Relaxed surfaces of CuCl2 (C2/m)

Miller indices refer to the conventional cell with roughly a = 6.8 Å, b = 3.3 Å, c = 6.5 Å, beta = 119.4°. A slab's termination, or an adsorbate's site, needn't be the most stable one. Unless it was free, the lattice is the bulk crystal's, which may come from another functional.

A (001) slab (16 Cl and 8 Cu atoms), relaxed in r2SCAN+rVV10:
24
Lattice="5.991 0 0 1.1473 7.4652 0 0 0 22.5176" pbc="T T F"
Cl 0.343 0.483 7.03
Cl 3.628 2.352 7.035
Cl 0.916 4.215 7.03
Cl 4.202 6.085 7.035
Cu 4.533 0.76 8.389
Cu 1.825 2.642 8.396
Cu 5.107 4.493 8.389
Cu 2.398 6.375 8.396
Cl 2.728 1.048 9.748
Cl 3.301 4.781 9.748
Cl 6.013 2.917 9.753
Cl 6.587 6.649 9.753
Cl 4.868 1.253 12.769
Cl 2.156 3.117 12.765
Cl 5.442 4.985 12.769
Cl 2.73 6.849 12.765
Cu 3.062 1.541 14.128
Cu 6.345 3.391 14.122
Cu 3.636 5.273 14.128
Cu 6.918 7.123 14.122
Cl 1.262 1.818 15.487
Cl 4.542 3.681 15.482
Cl 1.836 5.551 15.487
Cl 5.115 7.414 15.482

A (20-3) slab (40 Cl and 20 Cu atoms), relaxed in r2SCAN+rVV10:
60
Lattice="10.2734 0 0 -3.9452 11.5357 0 0 0 23.7952" pbc="T T F"
Cl 8.335 1.061 7.038
Cl -0.354 3.942 7.047
Cl 1.225 6.829 7.038
Cl 2.81 9.71 7.047
Cu 6.277 0.318 7.674
Cu 7.852 3.196 7.67
Cu -0.832 6.086 7.674
Cu 0.743 8.964 7.67
Cl 5.757 2.474 8.075
Cl 7.346 5.356 8.083
Cl -1.352 8.241 8.075
Cl 0.236 11.124 8.083
Cl 1.16 1.235 9.192
Cl 2.741 4.117 9.196
Cl 4.324 7.003 9.192
Cl 5.905 9.885 9.196
Cu 0.658 3.381 9.743
Cu 3.822 9.149 9.743
Cu 9.36 0.501 9.754
Cu 2.25 6.269 9.754
Cl 8.846 2.653 10.287
Cl 0.157 5.539 10.284
Cl 1.737 8.421 10.287
Cl 3.321 11.307 10.284
Cl 4.238 1.423 11.357
Cl 5.819 4.305 11.362
Cl 7.402 7.191 11.357
Cl -1.291 10.073 11.362
Cu 2.156 0.693 11.902
Cu 3.728 3.573 11.893
Cu 5.32 6.461 11.902
Cu 6.893 9.34 11.893
Cl 1.647 2.843 12.438
Cl 3.23 5.729 12.433
Cl 4.811 8.611 12.438
Cl -3.879 11.496 12.433
Cl 7.312 1.613 13.508
Cl -1.381 4.494 13.511
Cl 0.203 7.381 13.508
Cl 1.783 10.262 13.511
Cu 6.798 3.765 14.041
Cu -0.311 9.533 14.041
Cu 5.227 0.884 14.052
Cu -1.883 6.652 14.052
Cl 3.143 0.149 14.599
Cl 4.724 3.031 14.604
Cl 6.308 5.917 14.599
Cl -2.385 8.799 14.604
Cl 0.127 1.792 15.72
Cl 1.703 4.678 15.713
Cl 3.291 7.56 15.72
Cl 4.867 10.445 15.713
Cu 8.306 1.07 16.125
Cu -0.393 3.948 16.121
Cu 1.196 6.838 16.125
Cu 2.771 9.716 16.121
Cl 6.239 0.324 16.748
Cl -0.87 6.092 16.748
Cl 7.823 3.205 16.757
Cl 0.714 8.973 16.757

A (10-1) slab (32 Cl and 16 Cu atoms), relaxed in r2SCAN+rVV10:
48
Lattice="7.4765 0 0 1.699 11.8211 0 0 0 22.8474" pbc="T T F"
Cl 1.627 4.459 7.05
Cl 6.214 10.37 7.05
Cl 0.275 0.138 7.097
Cl 3.073 1.501 7.058
Cl 6.305 3.09 7.089
Cl 4.863 6.049 7.097
Cl 7.66 7.412 7.058
Cl 3.417 9.001 7.089
Cu 0.935 2.294 7.184
Cu 6.968 5.24 7.179
Cu 5.523 8.205 7.184
Cu 4.079 11.151 7.179
Cl 5.426 0.824 9.941
Cl 3.982 3.777 9.946
Cl 2.538 6.735 9.941
Cl 8.569 9.687 9.946
Cu 3.295 1.608 9.983
Cl 1.158 2.401 10.025
Cu 1.85 4.572 9.995
Cl 7.19 5.352 10.028
Cu 7.883 7.518 9.983
Cl 5.746 8.311 10.025
Cu 6.438 10.482 9.995
Cl 4.301 11.263 10.028
Cl 0.263 0.121 12.822
Cl 6.295 3.08 12.819
Cl 4.851 6.032 12.822
Cl 3.407 8.991 12.819
Cu 5.603 0.914 12.864
Cl 3.471 1.698 12.906
Cu 4.159 3.861 12.853
Cl 2.027 4.656 12.901
Cu 2.714 6.825 12.864
Cl 8.059 7.608 12.906
Cu 8.747 9.771 12.853
Cl 6.615 10.567 12.901
Cu 0.486 0.228 15.663
Cu 6.518 3.192 15.668
Cu 5.074 6.138 15.663
Cu 3.629 9.103 15.668
Cl 5.825 1.021 15.79
Cl 1.146 2.384 15.75
Cl 4.382 3.973 15.798
Cl 7.18 5.343 15.758
Cl 2.936 6.931 15.79
Cl 5.734 8.294 15.75
Cl 1.494 9.884 15.798
Cl 4.291 11.253 15.758

A (20-1) slab (32 Cl and 16 Cu atoms), relaxed in r2SCAN+rVV10:
48
Lattice="5.9113 0 0 -2.238 12.6343 0 0 0 25.8411" pbc="T T F"
Cl 2.08 2.821 7.018
Cl 3.002 5.978 7.032
Cl 3.916 9.138 7.018
Cl -1.073 12.295 7.032
Cu 0.394 1.603 7.88
Cu 1.311 4.752 7.885
Cu 2.23 7.92 7.88
Cu 3.147 11.07 7.885
Cl 4.487 0.416 8.583
Cl -0.51 3.573 8.576
Cl 0.412 6.733 8.583
Cl 1.326 9.89 8.576
Cl 1.556 1.26 10.473
Cl 2.47 4.417 10.471
Cl 3.392 7.578 10.473
Cl -1.605 10.734 10.471
Cu 5.676 0.071 11.215
Cu 0.684 3.221 11.228
Cu 1.601 6.389 11.215
Cu 2.52 9.538 11.228
Cl 4.814 2.03 11.979
Cl -0.176 5.19 11.982
Cl 0.739 8.347 11.979
Cl 1.661 11.507 11.982
Cl 1.901 2.869 13.859
Cl 2.823 6.029 13.862
Cl 3.738 9.186 13.859
Cl -1.252 12.346 13.862
Cu 0.124 1.67 14.626
Cu 1.042 4.837 14.613
Cu 1.961 7.987 14.626
Cu 2.878 11.154 14.613
Cl 4.244 0.481 15.368
Cl 5.167 3.642 15.37
Cl 0.17 6.798 15.368
Cl 1.092 9.959 15.37
Cl 1.313 1.326 17.258
Cl 2.236 4.486 17.265
Cl 3.15 7.643 17.258
Cl -1.839 10.803 17.265
Cu 5.406 0.139 17.961
Cu 0.415 3.306 17.956
Cu 1.332 6.456 17.961
Cu 2.252 9.623 17.956
Cl 4.635 2.08 18.809
Cl -0.354 5.238 18.823
Cl 0.56 8.398 18.809
Cl 1.482 11.555 18.823

A (201) slab (40 Cl and 20 Cu atoms), relaxed in r2SCAN+rVV10:
60
Lattice="8.8563 0 0 2.4372 12.9298 0 0 0 26.0979" pbc="T T F"
Cl 6.091 0.519 7.067
Cl 6.694 3.753 7.072
Cl 7.31 6.984 7.067
Cl 7.912 10.218 7.072
Cu 6.523 2.107 8.603
Cu 7.139 5.347 8.601
Cu 7.742 8.572 8.603
Cu 8.358 11.812 8.601
Cl 3.768 2.63 9.267
Cl 4.374 5.865 9.266
Cl 4.987 9.095 9.267
Cl 5.592 12.33 9.266
Cl 6.553 0.432 10.145
Cl 7.155 3.668 10.147
Cl 7.772 6.896 10.145
Cl 8.373 10.132 10.147
Cu 3.751 0.956 10.815
Cu 4.378 4.194 10.81
Cu 4.969 7.421 10.815
Cu 5.596 10.659 10.81
Cl 0.964 1.485 11.506
Cl 1.568 4.719 11.504
Cl 2.182 7.95 11.506
Cl 2.787 11.184 11.504
Cl 4.35 2.522 12.357
Cl 4.964 5.753 12.357
Cl 5.569 8.987 12.357
Cl 6.182 12.217 12.357
Cu 1.568 3.05 13.048
Cu 2.787 9.515 13.048
Cu 2.163 6.276 13.05
Cu 3.381 12.741 13.05
Cl 7.019 0.338 13.741
Cl 7.624 3.573 13.74
Cl 8.237 6.803 13.741
Cl 8.843 10.038 13.74
Cl 1.549 1.375 14.592
Cl 2.163 4.607 14.593
Cl 2.768 7.84 14.592
Cl 3.382 11.071 14.593
Cu 7.618 1.904 15.283
Cu 8.21 5.132 15.287
Cu 8.837 8.369 15.283
Cu 9.428 11.597 15.287
Cl 4.816 2.429 15.953
Cl 5.433 5.658 15.951
Cl 6.035 8.894 15.953
Cl 6.652 12.123 15.951
Cl 7.601 0.231 16.831
Cl 8.214 3.461 16.832
Cl 8.82 6.695 16.831
Cl 9.433 9.926 16.832
Cu 4.846 0.754 17.495
Cu 5.449 3.978 17.497
Cu 6.065 7.219 17.495
Cu 6.667 10.443 17.497
Cl 5.278 2.341 19.031
Cl 5.894 5.573 19.026
Cl 6.496 8.806 19.031
Cl 7.113 12.037 19.026

A (100) slab (32 Cl and 16 Cu atoms), relaxed in r2SCAN+rVV10:
48
Lattice="9.2613 0 0 -0.092 9.2539 0 0 0 25.7462" pbc="T T F"
Cl 0.59 0.596 7.065
Cl 7.52 2.917 7.055
Cl 5.175 5.223 7.065
Cl 2.843 7.544 7.055
Cu 9.167 2.249 8.438
Cu 6.831 4.553 8.443
Cu 4.49 6.876 8.438
Cu 2.154 9.18 8.443
Cl 1.696 1.716 9.755
Cl 8.624 4.032 9.751
Cl 6.281 6.343 9.755
Cl 3.947 8.659 9.751
Cl 7.516 0.576 10.034
Cl 5.182 2.892 10.033
Cl 2.839 5.203 10.034
Cl 0.506 7.519 10.033
Cu 6.912 2.297 11.394
Cu 4.574 4.622 11.386
Cu 2.235 6.924 11.394
Cu 9.159 9.249 11.386
Cl 8.643 1.714 12.746
Cl 6.301 4.025 12.746
Cl 3.967 6.34 12.746
Cl 1.624 8.652 12.746
Cl 5.202 0.571 13
Cl 2.859 2.882 13.001
Cl 0.525 5.198 13
Cl 7.444 7.509 13.001
Cu 4.591 2.299 14.352
Cu 2.252 4.6 14.36
Cu 9.176 6.926 14.352
Cu 6.836 9.227 14.36
Cl 6.32 1.704 15.713
Cl 3.987 4.019 15.712
Cl 1.644 6.331 15.713
Cl 8.571 8.646 15.712
Cl 2.879 0.564 15.996
Cl 0.545 2.879 15.992
Cl 7.463 5.191 15.996
Cl 5.13 7.506 15.992
Cu 4.672 0.043 17.303
Cu 2.336 2.347 17.308
Cu -0.005 4.67 17.303
Cu 6.92 6.974 17.308
Cl 3.983 1.679 18.691
Cl 1.651 4 18.681
Cl 8.567 6.305 18.691
Cl 6.236 8.627 18.681

A (001) slab (24 Cl and 12 Cu atoms), relaxed in r2SCAN+rVV10 with the first 12 atoms held:
36
Lattice="5.991 0 0 1.1473 7.4652 0 0 0 28.1905" pbc="T T F"
Cl 4.877 1.261 12.745
Cl 2.167 3.127 12.743
Cl 5.451 4.994 12.745
Cl 2.74 6.859 12.743
Cu 3.067 1.538 14.097
Cu 6.349 3.395 14.094
Cu 3.64 5.271 14.097
Cu 6.923 7.128 14.094
Cl 1.258 1.807 15.448
Cl 4.539 3.673 15.446
Cl 1.832 5.54 15.448
Cl 5.113 7.405 15.446
Cl 0.343 0.483 7.03
Cl 3.628 2.352 7.035
Cl 0.916 4.215 7.03
Cl 4.202 6.085 7.035
Cu 4.533 0.76 8.389
Cu 1.825 2.642 8.396
Cu 5.107 4.493 8.389
Cu 2.398 6.375 8.396
Cl 2.728 1.048 9.748
Cl 3.301 4.781 9.748
Cl 6.013 2.917 9.753
Cl 6.587 6.649 9.753
Cl 0.124 0.153 18.442
Cl 3.403 2.017 18.438
Cl 0.697 3.886 18.442
Cl 3.977 5.75 18.438
Cu 4.309 0.441 19.801
Cu 1.6 2.291 19.794
Cu 4.883 4.174 19.801
Cu 2.174 6.024 19.794
Cl 2.509 0.719 21.16
Cl 5.788 2.582 21.155
Cl 3.082 4.451 21.16
Cl 6.362 6.314 21.155
